Relaxed structures from a DFT study of the reaction MoO(C6H6)* → Mo(C6H6)* + O* on Mo(110) precovered with 10.7 O per nm²

They can include metastable forms and reference structures, such as a clean host or a free molecule. Learned potentials proposed many of the starting structures, and made any amorphous part.

A slab (Mo64O12), relaxed in rev-vdW-DF2 with the first 32 atoms held:
76
Lattice="10.9074 0 0 -3.6358 10.2836 0 0 0 25" pbc="T T F"
Mo 0 0 6
Mo 2.727 0 6
Mo 5.454 0 6
Mo 8.181 0 6
Mo -0.909 2.571 6
Mo 1.818 2.571 6
Mo 4.545 2.571 6
Mo 7.272 2.571 6
Mo -1.818 5.142 6
Mo 0.909 5.142 6
Mo 3.636 5.142 6
Mo 6.363 5.142 6
Mo -2.727 7.713 6
Mo 0 7.713 6
Mo 2.727 7.713 6
Mo 5.454 7.713 6
Mo 0.909 1.285 8.226
Mo 3.636 1.285 8.226
Mo 6.363 1.285 8.226
Mo 9.089 1.285 8.226
Mo 0 3.856 8.226
Mo 2.727 3.856 8.226
Mo 5.454 3.856 8.226
Mo 8.181 3.856 8.226
Mo -0.909 6.427 8.226
Mo 1.818 6.427 8.226
Mo 4.545 6.427 8.226
Mo 7.272 6.427 8.226
Mo -1.818 8.998 8.226
Mo 0.909 8.998 8.226
Mo 3.636 8.998 8.226
Mo 6.363 8.998 8.226
Mo -0.877 2.546 10.448
Mo -2.702 7.707 10.445
Mo 0.03 7.684 10.447
Mo 7.271 10.262 10.402
Mo 5.467 0.009 10.521
Mo 8.187 0.002 10.466
Mo 1.837 2.54 10.46
Mo 4.579 2.53 10.497
Mo 7.305 2.56 10.515
Mo -1.769 5.123 10.46
Mo 0.949 5.116 10.491
Mo 3.667 5.128 10.482
Mo 6.398 5.16 10.452
Mo 2.727 7.715 10.488
Mo 5.468 7.719 10.467
Mo -0.918 10.251 10.454
Mo 9.135 1.169 12.605
Mo 7.363 6.359 12.648
Mo 6.397 8.875 12.647
Mo -1.867 8.959 12.572
Mo 0.871 1.192 12.661
Mo 3.528 1.161 12.655
Mo 0.192 3.813 12.666
Mo 2.986 3.831 12.684
Mo 8.467 3.77 12.73
Mo 5.731 3.963 12.678
Mo -0.87 6.404 12.732
Mo 1.903 6.371 12.749
Mo 4.611 6.394 12.738
Mo 0.873 8.928 12.732
Mo 3.627 8.942 12.692
Mo 6.129 1.409 13.121
O 4.465 2.691 13.717
O 7.693 0.392 13.784
O 1.532 2.735 13.793
O 7.033 2.98 13.938
O 0.469 5.403 13.882
O 3.243 5.434 13.933
O 8.654 5.431 13.881
O 5.993 5.548 13.914
O 2.216 8.03 13.911
O -0.631 8.084 13.878
O 5.039 8.078 13.875
O 4.75 0.237 13.979
